Relaxed point defects in Bi2GeTe4 (R-3m)

Each is one defect in a periodic cell, named by the atoms that it adds and removes. Nearby atoms may have rearranged, and its site needn't be the most stable one. Unless it was free, the lattice is the bulk crystal's, which may come from another functional.

Hf in place of one Bi atom (Bi13Ge7HfTe28, charge +1), loosely relaxed in r2SCAN+rVV10:
49
Lattice="-10.8385 3.7546 0 -2.1677 11.2637 0 0 -5.0061 -13.9743" pbc="T T T"
Ge -10.823 6.282 -13.958
Ge -6.507 6.254 -13.942
Te -8.659 0.003 -12.285
Te -6.498 3.761 -12.284
Te -8.671 7.502 -12.291
Te -4.337 7.511 -12.288
Te -4.214 0.093 -12.195
Te -2.157 3.622 -12.211
Te -10.972 3.832 -12.193
Hf -2.163 1.273 -10.427
Bi -10.851 1.26 -10.193
Bi -6.512 1.264 -10.191
Bi -8.687 5 -10.192
Bi -4.322 5.029 -10.202
Bi -10.856 8.789 -10.209
Bi -6.518 8.772 -10.175
Te -2.158 -1.052 -8.616
Te -4.157 2.429 -8.625
Te -10.993 6.173 -8.605
Te -8.656 2.51 -8.414
Te -6.492 6.267 -8.42
Te -2.17 6.277 -8.418
Te -8.673 10.01 -8.418
Te -4.34 -0.004 -5.552
Te -8.713 7.497 -5.567
Te -10.87 3.723 -5.515
Te -6.516 3.723 -5.549
Te -2.191 3.739 -5.544
Te -4.364 7.49 -5.523
Te -10.858 11.258 -5.533
Bi -6.482 1.242 -3.779
Bi -2.162 1.246 -3.754
Bi -8.666 4.998 -3.824
Bi -4.297 4.977 -3.76
Bi -10.824 8.775 -3.792
Bi -6.498 8.766 -3.779
Bi -2.181 8.729 -3.741
Te -8.672 2.515 -1.631
Te -4.358 2.496 -1.621
Te -2.184 6.243 -1.639
Te -10.861 6.263 -1.632
Te -6.508 6.258 -1.62
Te -8.692 9.993 -1.626
Te -4.344 10.001 -1.648
Ge -10.834 3.878 -0.055
Ge -6.565 3.707 -0.024
Ge -2.174 3.734 0.001
Ge -8.528 7.505 -0.034
Ge -4.331 7.515 -0.027

Hf in place of one Bi atom (Bi13Ge7HfTe28, charge +1), relaxed in HSE06:
49
Lattice="-10.8385 3.7546 0 -2.1677 11.2637 0 0 -5.0061 -13.9743" pbc="T T T"
Ge -2.175 -1.268 -13.97
Ge -10.82 6.28 -13.953
Ge -6.508 6.256 -13.946
Te -8.66 -0.001 -12.293
Te -6.5 3.764 -12.292
Te -8.671 7.504 -12.301
Te -4.339 7.511 -12.298
Te -4.209 0.097 -12.198
Te -2.155 3.611 -12.21
Te -10.98 3.838 -12.191
Hf -2.17 1.273 -10.473
Bi -10.863 1.268 -10.208
Bi -6.502 1.267 -10.207
Bi -8.698 5.002 -10.204
Bi -4.317 5.025 -10.211
Bi -10.86 8.782 -10.223
Bi -6.516 8.783 -10.188
Te -2.165 -1.032 -8.665
Te -4.144 2.42 -8.67
Te -11.016 6.164 -8.66
Te -8.663 2.508 -8.464
Te -6.498 6.278 -8.468
Te -2.166 6.28 -8.463
Te -8.681 10.016 -8.463
Te -4.337 -0.013 -5.502
Te -10.86 3.716 -5.458
Te -6.529 3.724 -5.494
Te -2.186 3.746 -5.492
Te -8.693 7.503 -5.509
Te -4.358 7.477 -5.467
Te -10.857 11.253 -5.496
Bi -6.479 1.24 -3.763
Bi -8.665 4.999 -3.804
Bi -10.816 8.78 -3.778
Bi -6.49 8.765 -3.756
Bi -2.159 1.244 -3.74
Bi -4.29 4.971 -3.747
Bi -2.182 8.723 -3.731
Te -8.67 2.511 -1.619
Te -4.354 2.499 -1.62
Te -2.189 6.244 -1.635
Te -10.869 6.256 -1.621
Te -6.507 6.26 -1.61
Te -8.694 9.992 -1.622
Te -4.348 9.998 -1.647
Ge -10.836 3.89 -0.062
Ge -6.576 3.698 -0.034
Ge -8.511 7.503 -0.042
Ge -4.326 7.516 -0.024

Hf in place of one Bi atom (Bi13Ge7HfTe28, atomic moments summing to 0.6 μB), relaxed in HSE06:
49
Lattice="-10.8385 3.7546 0 -2.1677 11.2637 0 0 -5.0061 -13.9743" pbc="T T T"
Ge -2.183 -1.267 -13.968
Ge -10.825 6.282 -13.961
Ge -6.51 6.255 -13.947
Te -8.669 0.008 -12.294
Te -6.505 3.765 -12.298
Te -8.684 7.517 -12.311
Te -4.342 7.515 -12.3
Te -4.216 0.095 -12.213
Te -2.167 3.615 -12.235
Te -10.99 3.854 -12.212
Hf -2.172 1.281 -10.482
Bi -10.878 1.28 -10.217
Bi -6.508 1.26 -10.214
Bi -8.704 5.004 -10.218
Bi -4.317 5.013 -10.222
Bi -10.864 8.777 -10.235
Bi -6.524 8.77 -10.218
Te -2.187 -1.018 -8.68
Te -4.135 2.412 -8.678
Te -11.026 6.164 -8.664
Te -8.661 2.518 -8.482
Te -6.504 6.278 -8.493
Te -2.174 6.296 -8.486
Te -8.695 10.011 -8.485
Te -4.341 0 -5.474
Te -6.527 3.724 -5.47
Te -2.181 3.75 -5.471
Te -8.697 7.507 -5.474
Te -10.858 11.257 -5.474
Te -10.862 3.717 -5.434
Te -4.356 7.479 -5.446
Bi -6.486 1.252 -3.752
Bi -8.666 5.006 -3.776
Bi -10.821 8.794 -3.752
Bi -2.16 1.257 -3.729
Bi -4.291 4.978 -3.734
Bi -2.186 8.729 -3.714
Bi -6.496 8.777 -3.743
Te -8.674 2.522 -1.608
Te -4.361 2.502 -1.607
Te -2.191 6.242 -1.621
Te -10.864 6.253 -1.614
Te -6.516 6.271 -1.61
Te -8.691 9.995 -1.609
Te -4.352 10.01 -1.628
Ge -10.836 3.888 -0.058
Ge -6.571 3.714 -0.026
Ge -8.525 7.502 -0.041
Ge -4.333 7.537 -0.013

One interstitial H atom (Bi14Ge7HTe28, charge +1), relaxed in r2SCAN+rVV10:
50
Lattice="-10.8385 3.7546 0 -2.1677 11.2637 0 0 -5.0061 -13.9743" pbc="T T T"
Ge -10.802 -1.224 -13.959
Ge -6.487 6.286 -13.973
Ge -4.31 2.422 -13.928
Te -8.64 0.018 -12.325
Te -4.304 0.017 -12.326
Te -10.818 3.783 -12.312
Te -6.47 3.769 -12.319
Te -2.142 3.778 -12.324
Te -8.638 7.533 -12.325
Te -4.304 7.537 -12.335
Bi -10.831 1.427 -10.338
Bi -6.504 1.277 -10.205
Bi -2.168 1.309 -10.203
Bi -8.647 5.05 -10.208
Bi -4.338 5.023 -10.218
Bi -10.813 8.774 -10.216
Bi -6.486 8.779 -10.173
Te -2.113 -1.207 -8.458
Te -8.647 2.545 -8.457
Te -4.307 2.54 -8.432
Te -10.801 6.285 -8.432
Te -6.457 6.29 -8.423
Te -2.114 6.32 -8.449
Te -8.626 10.039 -8.431
H -2.137 5.004 -6.986
Te -6.503 3.753 -5.57
Te -8.671 7.504 -5.58
Te -4.327 7.508 -5.569
Te -10.821 11.25 -5.569
Te -4.313 -0.017 -5.546
Te -10.845 3.729 -5.541
Te -2.164 3.721 -5.549
Bi -6.452 1.248 -3.798
Bi -8.635 5.011 -3.826
Bi -4.316 5.023 -3.785
Bi -6.477 8.74 -3.801
Bi -2.113 8.721 -3.789
Bi -10.779 8.769 -3.779
Bi -2.115 1.079 -3.661
Te -8.654 2.511 -1.676
Te -4.323 2.514 -1.675
Te -10.825 6.255 -1.668
Te -6.49 6.259 -1.68
Te -2.148 6.257 -1.678
Te -8.658 10.024 -1.684
Te -4.311 10.007 -1.689
Ge -10.799 11.369 -0.074
Ge -2.151 3.742 -0.04
Ge -6.463 3.767 -0.018
Ge -8.644 7.505 -0.024

One interstitial H atom (Bi14Ge7HTe28, charge -1), loosely relaxed in r2SCAN+rVV10:
50
Lattice="-10.8385 3.7546 0 -2.1677 11.2637 0 0 -5.0061 -13.9743" pbc="T T T"
Ge -2.836 -1.641 -13.624
H -4.115 -2.378 -12.957
Te -8.622 0.013 -12.321
Te -4.425 0.305 -12.26
Te -10.84 3.758 -12.291
Te -6.489 3.785 -12.309
Te -2.114 3.77 -12.338
Te -8.685 7.488 -12.323
Te -4.116 7.265 -12.242
Bi -8.754 4.988 -10.28
Bi -6.519 8.749 -10.271
Bi -10.825 1.256 -10.184
Bi -2.166 1.284 -10.195
Bi -10.845 8.754 -10.217
Bi -6.538 1.292 -10.108
Bi -4.351 4.978 -10.134
Te -2.144 -1.233 -8.472
Te -6.476 6.324 -8.466
Te -8.594 9.978 -8.456
Te -4.298 2.47 -8.353
Te -8.68 2.557 -8.374
Te -10.797 6.295 -8.419
Te -2.114 6.268 -8.405
Te -4.322 -0.024 -5.577
Te -10.826 3.77 -5.559
Te -6.516 3.775 -5.576
Te -2.161 3.769 -5.571
Te -4.34 7.531 -5.572
Te -10.872 11.232 -5.571
Te -8.676 7.514 -5.516
Bi -6.525 1.258 -3.862
Bi -2.131 1.243 -3.807
Bi -4.333 5.003 -3.82
Bi -10.842 8.738 -3.759
Bi -6.476 8.778 -3.775
Bi -8.716 5.017 -3.716
Bi -2.165 8.706 -3.738
Te -4.394 2.479 -1.834
Te -8.6 2.471 -1.696
Te -10.798 6.257 -1.693
Te -6.484 6.269 -1.668
Te -2.182 6.305 -1.696
Te -8.646 10.006 -1.672
Te -4.31 10.082 -1.705
Ge -10.74 3.76 -0.017
Ge -6.527 3.784 -0.035
Ge -8.702 7.506 -0.037
Ge -4.309 7.572 -0.023
Ge -10.899 11.21 0
Ge -6.532 11.207 -0.003

One interstitial H atom (Bi14Ge7HTe28, atomic moments summing to 0.6 μB), loosely relaxed in r2SCAN+rVV10:
50
Lattice="-10.8385 3.7546 0 -2.1677 11.2637 0 0 -5.0061 -13.9743" pbc="T T T"
Ge -8.684 2.492 -13.955
Ge -4.414 2.504 -13.962
Ge -2.21 6.211 -13.956
Ge -10.879 6.308 -13.964
H -2.237 -2.303 -13.139
Te -8.714 0.004 -12.313
Te -4.387 0.012 -12.305
Te -6.548 3.73 -12.295
Te -2.213 3.732 -12.305
Te -10.91 3.766 -12.349
Te -8.719 7.505 -12.311
Te -4.39 7.193 -12.115
Bi -10.893 1.229 -10.208
Bi -6.54 1.213 -10.21
Bi -2.254 1.22 -10.188
Bi -8.732 4.997 -10.185
Bi -10.898 8.747 -10.216
Bi -6.564 8.741 -10.2
Bi -4.394 4.91 -10.075
Te -2.195 -1.275 -8.428
Te -8.705 2.502 -8.427
Te -6.56 6.239 -8.408
Te -10.875 6.269 -8.436
Te -2.19 6.259 -8.404
Te -8.703 9.975 -8.427
Te -4.376 2.353 -8.331
Te -6.57 3.749 -5.552
Te -10.897 3.834 -5.61
Te -4.402 7.5 -5.555
Te -4.393 -0.029 -5.52
Te -2.239 3.754 -5.545
Te -8.735 7.533 -5.547
Te -10.879 11.277 -5.549
Bi -2.183 1.255 -3.775
Bi -8.695 5.008 -3.817
Bi -4.359 5.004 -3.777
Bi -10.865 8.781 -3.781
Bi -6.529 8.757 -3.753
Bi -2.188 8.794 -3.828
Bi -6.503 1.255 -3.745
Te -2.227 6.45 -1.785
Te -8.724 2.532 -1.679
Te -4.369 2.511 -1.651
Te -6.565 6.244 -1.657
Te -8.722 10.015 -1.667
Te -4.39 10.021 -1.655
Te -10.928 6.283 -1.636
Ge -2.083 3.993 -0.205
Ge -6.526 3.748 -0.005
Ge -6.537 11.232 -0.015

Sb in place of one Te atom (Bi14Ge7SbTe27, charge +1), relaxed in r2SCAN+rVV10:
49
Lattice="-10.8385 3.7546 0 -2.1677 11.2637 0 0 -5.0061 -13.9743" pbc="T T T"
Ge -2.148 -1.263 -13.96
Ge -6.564 -1.196 -13.97
Ge -8.608 2.499 -13.932
Ge -11.047 6.201 -13.867
Te -8.695 0.038 -12.295
Te -4.345 0.013 -12.308
Te -10.853 3.755 -12.316
Te -6.484 3.779 -12.318
Te -2.19 3.765 -12.305
Te -4.326 7.525 -12.281
Te -8.724 7.558 -12.248
Bi -10.691 8.696 -10.292
Bi -6.51 1.264 -10.199
Bi -2.196 1.275 -10.213
Bi -8.694 4.962 -10.213
Bi -6.488 8.783 -10.2
Bi -10.896 1.17 -9.935
Bi -4.314 5.094 -9.926
Te -10.813 6.284 -8.453
Te -2.194 -1.173 -8.376
Te -8.647 2.526 -8.388
Te -4.334 2.486 -8.39
Te -6.575 6.284 -8.39
Te -8.651 10.03 -8.427
Sb -2.308 6.353 -7.927
Te -4.124 7.367 -5.894
Te -2.18 3.686 -5.578
Te -10.858 3.776 -5.551
Te -6.538 3.76 -5.56
Te -10.794 11.252 -5.583
Te -4.371 -0.014 -5.511
Te -8.707 7.509 -5.544
Bi -2.093 8.725 -3.888
Bi -6.468 1.293 -3.751
Bi -4.289 4.956 -3.848
Bi -10.846 8.738 -3.777
Bi -2.14 1.222 -3.738
Bi -8.661 4.989 -3.745
Bi -6.664 8.823 -3.684
Te -8.715 2.508 -1.687
Te -4.371 2.554 -1.677
Te -10.861 6.262 -1.664
Te -6.514 6.255 -1.669
Te -2.197 6.253 -1.684
Te -8.635 9.981 -1.747
Te -4.323 10.004 -1.658
Ge -10.799 3.779 0
Ge -4.356 7.491 -0.001
Ge -6.283 11.226 -0.01

Sb in place of one Te atom (Bi32Ge16SbTe63, charge -1), relaxed in r2SCAN+rVV10:
112
Lattice="8.6708 -5.0061 -13.9743 0 10.0121 -13.9743 8.6708 5.0061 13.9743" pbc="T T T"
Ge 8.666 5.012 -27.924
Sb 8.66 5.003 -22.181
Te 8.681 2.512 -19.532
Te 6.509 6.268 -19.532
Te 10.855 6.269 -19.525
Bi 8.683 0.006 -17.744
Bi 6.528 3.765 -17.723
Bi 10.838 3.762 -17.721
Bi 4.351 7.51 -17.742
Bi 8.68 7.497 -17.724
Bi 13.018 7.512 -17.743
Te 8.666 5.011 -15.651
Te 8.672 -2.495 -15.629
Te 6.499 1.256 -15.642
Te 10.842 1.254 -15.641
Te 4.328 5.013 -15.641
Te 13.01 5.01 -15.644
Te 2.167 8.767 -15.629
Te 6.498 8.772 -15.639
Te 10.836 8.771 -15.643
Te 15.176 8.768 -15.629
Ge 4.343 2.511 -13.964
Ge 12.996 2.513 -13.965
Ge 8.666 10.004 -13.965
Ge 6.517 -1.26 -13.936
Ge 10.818 -1.259 -13.935
Ge 8.667 2.468 -13.936
Ge 2.164 6.281 -13.935
Ge 6.469 6.277 -13.936
Ge 10.871 6.282 -13.933
Ge 15.175 6.282 -13.934
Ge 4.311 10.007 -13.936
Ge 13.022 10.008 -13.937
Te 8.665 0.019 -12.309
Te 6.499 3.753 -12.294
Te 10.835 3.753 -12.294
Te 4.346 7.499 -12.305
Te 8.667 7.508 -12.294
Te 12.978 7.495 -12.317
Bi 6.491 1.246 -10.191
Bi 10.812 1.245 -10.19
Bi 4.316 5.019 -10.19
Bi 8.654 5.01 -10.19
Bi 12.994 5.023 -10.19
Bi 6.475 8.762 -10.188
Bi 10.833 8.761 -10.193
Bi 2.058 8.817 -10.051
Bi 8.653 -2.61 -10.046
Bi 15.257 8.821 -10.042
Te 6.476 -1.258 -8.397
Te 10.832 -1.254 -8.391
Te 4.322 2.499 -8.417
Te 8.653 2.497 -8.413
Te 12.985 2.501 -8.419
Te 2.152 6.245 -8.394
Te 15.161 6.247 -8.393
Te 6.487 6.252 -8.412
Te 10.823 6.253 -8.412
Te 4.327 10.014 -8.391
Te 8.656 10.003 -8.418
Te 12.986 10.012 -8.398
Te 4.343 0.019 -5.539
Te 8.685 0.017 -5.532
Te 13.026 0.019 -5.538
Te 2.184 3.759 -5.539
Te 6.516 3.767 -5.543
Te 10.854 3.767 -5.543
Te 15.188 3.757 -5.539
Te 4.353 7.519 -5.531
Te 8.686 7.522 -5.544
Te 13.015 7.517 -5.535
Te 6.524 11.278 -5.54
Te 10.842 11.279 -5.539
Bi 2.182 1.254 -3.761
Bi 6.514 1.256 -3.762
Bi 10.853 1.257 -3.761
Bi 15.186 1.256 -3.761
Bi 4.348 5.006 -3.76
Bi 8.685 5.009 -3.773
Bi 13.02 5.008 -3.764
Bi 6.52 8.766 -3.762
Bi 10.851 8.763 -3.765
Bi 8.685 12.516 -3.762
Te 4.333 2.51 -1.655
Te 8.67 2.512 -1.659
Te 13.008 2.509 -1.657
Te 6.505 6.264 -1.661
Te 10.837 6.264 -1.66
Te 8.671 10.02 -1.658
Ge 6.494 3.756 0.011
Ge 10.841 3.755 0.011
Ge 8.67 7.52 0.01
Te 2.158 1.248 1.693
Te 6.498 1.249 1.682
Te 10.836 1.248 1.68
Te 15.172 1.249 1.686
Te 4.33 5.005 1.683
Te 8.667 5.006 1.677
Te 13.004 5.004 1.681
Te 6.499 8.761 1.682
Te 10.835 8.76 1.682
Te 8.669 12.519 1.691
Bi 4.31 2.501 3.791
Bi 8.653 2.503 3.785
Bi 12.994 2.501 3.788
Bi 6.482 6.263 3.785
Bi 10.824 6.262 3.786
Bi 8.655 10.025 3.791
Te 6.486 3.748 5.561
Te 10.823 3.747 5.56
Te 8.655 7.504 5.559
Te 8.686 5.017 8.436

Pb in place of one Bi atom (Bi13Ge7PbTe28, charge +1), relaxed in r2SCAN+rVV10:
49
Lattice="-10.8385 3.7546 0 -2.1677 11.2637 0 0 -5.0061 -13.9743" pbc="T T T"
Ge -6.55 6.182 -13.968
Te -10.72 3.702 -12.384
Te -2.177 3.873 -12.439
Te -4.354 -0.013 -12.322
Te -6.482 3.725 -12.303
Te -8.679 7.487 -12.29
Te -8.717 0.048 -12.24
Te -4.361 7.51 -12.234
Pb -1.953 1.418 -10.546
Bi -4.285 5.2 -10.353
Bi -10.668 1.299 -10.337
Bi -6.446 1.175 -10.164
Bi -10.894 8.705 -10.176
Bi -6.61 8.853 -10.191
Bi -8.615 5.057 -10.135
Te -2.176 6.284 -8.451
Te -8.61 2.52 -8.408
Te -10.772 6.267 -8.41
Te -6.406 6.296 -8.427
Te -8.79 9.953 -8.418
Te -2.62 -0.714 -8.305
Te -4.044 1.755 -8.223
Te -6.487 3.692 -5.588
Te -2.206 3.714 -5.565
Te -10.881 3.751 -5.579
Te -8.684 7.488 -5.556
Te -4.384 7.521 -5.546
Te -10.889 11.263 -5.55
Te -4.472 -0.105 -5.326
Bi -2.135 1.243 -3.772
Bi -8.639 5.005 -3.832
Bi -4.324 4.986 -3.792
Bi -10.841 8.756 -3.815
Bi -2.174 8.781 -3.808
Bi -6.553 1.28 -3.709
Bi -6.509 8.676 -3.682
Te -10.852 6.278 -1.69
Te -2.168 6.256 -1.677
Te -4.381 10 -1.65
Te -8.742 2.534 -1.62
Te -4.351 2.493 -1.648
Te -6.494 6.15 -1.637
Te -8.698 10.002 -1.642
Ge -0.03 0.048 -0.058
Ge -2.084 3.905 -0.086
Ge -10.816 11.363 -0.068
Ge -6.341 3.719 -0.027
Ge -8.611 7.529 -0.031
Ge -4.37 7.551 -0.01

Pb in place of one Bi atom (Bi13Ge7PbTe28, charge +3), relaxed in r2SCAN+rVV10:
49
Lattice="-10.8385 3.7546 0 -2.1677 11.2637 0 0 -5.0061 -13.9743" pbc="T T T"
Te -10.744 3.735 -12.361
Te -2.136 3.822 -12.421
Te -8.732 0.016 -12.262
Te -4.324 -0.005 -12.304
Te -6.46 3.716 -12.316
Te -4.322 7.466 -12.311
Te -8.558 7.523 -12.219
Pb -1.928 1.421 -10.586
Bi -10.656 1.2 -10.341
Bi -4.282 5.129 -10.344
Bi -6.52 1.243 -10.187
Bi -6.65 8.846 -10.162
Bi -8.615 5.015 -10.121
Bi -10.852 8.711 -10.149
Te -2.156 6.257 -8.464
Te -8.667 2.488 -8.408
Te -10.752 6.267 -8.425
Te -6.395 6.256 -8.438
Te -8.767 10.004 -8.399
Te -4.393 2.377 -8.273
Te -2.972 -0.021 -8.03
Te -10.852 3.679 -5.564
Te -2.162 3.681 -5.582
Te -4.312 7.421 -5.563
Te -8.649 7.455 -5.594
Te -10.878 11.24 -5.562
Te -4.394 -0.117 -5.451
Te -6.548 3.691 -5.524
Bi -10.802 8.741 -3.853
Bi -2.081 1.21 -3.794
Bi -4.299 4.896 -3.801
Bi -8.647 5.004 -3.819
Bi -6.436 8.57 -3.781
Bi -2.176 8.72 -3.778
Bi -6.662 1.287 -3.655
Te -8.673 2.485 -1.671
Te -6.494 6.179 -1.657
Te -2.131 6.219 -1.654
Te -4.355 9.946 -1.66
Te -8.675 9.968 -1.658
Te -4.329 2.453 -1.639
Te -10.87 6.241 -1.647
Ge -0.132 0.08 -0.057
Ge -10.812 11.217 -0.118
Ge -6.254 3.705 -0.012
Ge -2.105 3.833 -0.038
Ge -8.569 7.518 -0.036
Ge -4.341 7.498 -0.015
Ge -6.523 11.183 -0.01

Pb in place of one Bi atom (Bi13Ge7PbTe28, charge +2, atomic moments summing to 0.6 μB), relaxed in r2SCAN+rVV10:
49
Lattice="-10.8385 3.7546 0 -2.1677 11.2637 0 0 -5.0061 -13.9743" pbc="T T T"
Ge -6.539 6.176 -13.962
Te -2.173 3.894 -12.455
Te -10.734 3.708 -12.364
Te -4.342 -0.007 -12.32
Te -6.48 3.716 -12.303
Te -8.633 7.495 -12.256
Te -8.725 0.029 -12.249
Te -4.348 7.471 -12.246
Pb -1.929 1.446 -10.59
Bi -10.664 1.244 -10.334
Bi -4.298 5.154 -10.318
Bi -6.478 1.207 -10.169
Bi -10.866 8.715 -10.168
Bi -6.618 8.87 -10.181
Bi -8.614 5.043 -10.131
Te -8.625 2.504 -8.402
Te -10.778 6.265 -8.425
Te -6.414 6.298 -8.415
Te -2.17 6.263 -8.45
Te -8.778 9.978 -8.403
Te -2.739 -0.42 -8.288
Te -4.187 2.017 -8.247
Te -10.861 3.708 -5.564
Te -6.504 3.677 -5.559
Te -2.181 3.707 -5.575
Te -8.676 7.474 -5.562
Te -10.884 11.254 -5.551
Te -4.352 7.481 -5.535
Te -4.455 -0.1 -5.377
Bi -2.121 1.229 -3.802
Bi -4.314 4.946 -3.797
Bi -8.636 5.003 -3.827
Bi -10.823 8.753 -3.825
Bi -2.169 8.751 -3.777
Bi -6.576 1.259 -3.698
Bi -6.483 8.661 -3.73
Te -10.858 6.263 -1.683
Te -4.372 9.975 -1.654
Te -8.728 2.517 -1.63
Te -4.335 2.465 -1.642
Te -6.495 6.153 -1.639
Te -2.153 6.238 -1.648
Te -8.697 9.987 -1.638
Ge -0.065 0.065 -0.079
Ge -2.098 3.864 -0.057
Ge -10.817 11.316 -0.086
Ge -6.301 3.709 -0.033
Ge -8.592 7.514 -0.033
Ge -4.363 7.53 -0.012

Pb in place of one Bi atom (Bi31Ge16PbTe64, charge -1), relaxed in r2SCAN+rVV10:
112
Lattice="8.6708 -5.0061 -13.9743 0 10.0121 -13.9743 8.6708 5.0061 13.9743" pbc="T T T"
Te 8.651 4.999 -22.397
Te 8.688 2.514 -19.517
Te 6.523 6.265 -19.516
Te 10.855 6.266 -19.515
Bi 8.684 0.001 -17.745
Bi 6.515 3.752 -17.736
Bi 10.854 3.751 -17.738
Bi 4.352 7.506 -17.743
Bi 8.685 7.51 -17.737
Bi 13.017 7.505 -17.74
Te 8.669 -2.501 -15.639
Te 6.5 1.248 -15.647
Te 10.835 1.249 -15.646
Te 4.328 5.012 -15.646
Te 8.67 5.009 -15.629
Te 13.008 5.011 -15.644
Te 2.166 8.765 -15.637
Te 6.497 8.769 -15.646
Te 10.842 8.769 -15.644
Te 15.172 8.764 -15.637
Ge 8.668 -5.004 -13.968
Ge 4.349 2.514 -13.958
Ge 8.669 2.515 -13.96
Ge 12.992 2.51 -13.959
Ge 15.166 6.249 -13.969
Ge 2.167 6.252 -13.967
Ge 6.513 6.256 -13.959
Ge 10.821 6.257 -13.954
Ge 8.67 10 -13.958
Te 8.671 0 -12.3
Te 6.472 3.737 -12.328
Te 10.865 3.738 -12.32
Te 4.336 7.509 -12.3
Te 8.669 7.542 -12.323
Te 13.002 7.506 -12.298
Bi 8.655 -2.494 -10.191
Bi 6.514 1.275 -10.17
Bi 10.794 1.272 -10.168
Bi 4.347 5.026 -10.169
Pb 8.655 5.011 -10.181
Bi 12.956 5.027 -10.163
Bi 6.485 8.733 -10.162
Bi 10.819 8.732 -10.165
Bi 2.153 8.762 -10.192
Bi 15.151 8.762 -10.19
Te 6.48 -1.261 -8.421
Te 10.823 -1.265 -8.418
Te 8.647 2.449 -8.38
Te 4.323 2.5 -8.412
Te 12.979 2.499 -8.411
Te 2.14 6.252 -8.42
Te 6.441 6.273 -8.378
Te 10.861 6.279 -8.37
Te 15.16 6.25 -8.42
Te 4.31 10.011 -8.416
Te 8.65 9.999 -8.407
Te 12.988 10.013 -8.422
Te 6.518 3.763 -5.558
Te 10.849 3.765 -5.557
Te 8.685 7.516 -5.554
Te 4.354 0.006 -5.546
Te 8.691 -0.008 -5.544
Te 13.022 0.007 -5.545
Te 2.184 3.764 -5.548
Te 15.192 3.765 -5.548
Te 4.337 7.528 -5.547
Te 13.038 7.528 -5.543
Te 6.519 11.274 -5.545
Te 10.859 11.275 -5.545
Bi 2.184 1.251 -3.773
Bi 6.525 1.254 -3.776
Bi 10.843 1.253 -3.772
Bi 15.184 1.251 -3.772
Bi 4.356 5.01 -3.776
Bi 8.682 5.004 -3.768
Bi 13.011 5.009 -3.775
Bi 6.513 8.751 -3.77
Bi 10.85 8.751 -3.775
Bi 8.684 12.511 -3.77
Te 4.333 2.506 -1.672
Te 8.668 2.512 -1.68
Te 13.005 2.506 -1.67
Te 6.505 6.256 -1.679
Te 10.829 6.258 -1.681
Te 8.668 10.016 -1.67
Ge 4.343 0.006 0.006
Ge 12.996 0.005 0.008
Ge 2.173 3.762 0.005
Ge 6.501 3.753 0.009
Ge 10.837 3.758 0.01
Ge 15.164 3.761 0.007
Ge 8.667 7.51 0.011
Te 2.167 1.251 1.672
Te 6.505 1.254 1.67
Te 10.833 1.254 1.669
Te 15.172 1.251 1.674
Te 4.339 5.004 1.67
Te 8.666 5.004 1.676
Te 12.999 5.007 1.668
Te 6.502 8.754 1.67
Te 10.835 8.756 1.669
Te 8.668 12.513 1.673
Bi 4.321 2.507 3.778
Bi 8.654 2.498 3.779
Bi 12.987 2.51 3.777
Bi 6.478 6.267 3.779
Bi 10.829 6.267 3.777
Bi 8.654 10.013 3.778
Te 6.485 3.748 5.555
Te 10.817 3.75 5.553
Te 8.651 7.5 5.553
Te 8.688 5.015 8.427

One Bi vacancy (Bi17Ge9Te36), relaxed in r2SCAN+rVV10:
62
Lattice="6.5031 11.2636 0 -19.5092 -11.2636 0 -2.1677 1.2515 13.9742" pbc="T T T"
Ge -10.83 -3.737 0.042
Ge -12.98 -0.015 0.039
Ge -8.682 -0.016 0.042
Ge -4.32 -0.037 0.029
Ge -6.503 3.754 0.036
Ge -2.128 3.76 0.029
Ge -17.33 -7.598 0.149
Ge -15.091 -3.72 0.149
Ge -6.562 -3.72 0.134
Te -13.015 -2.516 1.649
Te -8.65 -2.515 1.644
Te -10.831 1.265 1.649
Te 0.014 5.016 1.648
Te 2.166 8.744 1.648
Te -15.191 -6.248 1.664
Te -6.497 1.252 1.668
Te -2.169 1.252 1.675
Te -4.333 5.001 1.668
Bi -4.338 2.505 3.768
Bi 2.184 6.248 3.792
Bi -12.912 -4.954 3.88
Bi -6.594 -1.211 3.885
Bi -8.668 2.396 3.88
Bi 0.008 2.399 3.863
Bi -2.248 6.316 3.885
Bi 4.43 10.057 3.863
Te -17.339 -7.524 5.546
Te -15.16 -3.749 5.546
Te -10.836 -3.647 5.508
Te -12.904 -0.059 5.469
Te -8.762 -0.056 5.508
Te -4.33 0.003 5.522
Te -2.168 3.748 5.522
Te -6.495 3.75 5.534
Te -0.005 7.512 5.552
Te -15.172 -6.258 8.475
Te -13.001 -2.502 8.474
Te -8.659 -2.51 8.492
Te -10.837 1.246 8.474
Te -6.505 1.242 8.456
Te -2.152 1.243 8.467
Te -4.329 5.012 8.456
Te 0.002 5.009 8.507
Te 2.166 8.757 8.507
Bi -19.501 -8.761 10.229
Bi -12.991 -5.032 10.206
Bi -15.169 -1.259 10.229
Bi -10.814 -1.266 10.223
Bi -8.64 2.503 10.206
Bi -4.335 2.503 10.175
Bi -17.355 -4.998 10.299
Bi -6.498 -1.276 10.291
Bi -2.144 6.265 10.291
Te -17.341 -7.526 12.332
Te -10.846 -3.752 12.332
Te -15.159 -3.746 12.332
Te -12.997 -0.005 12.347
Te -8.677 0.005 12.332
Te -4.326 -0.002 12.339
Te -2.161 3.747 12.339
Te -6.507 3.757 12.342
Te 0.001 7.508 12.253
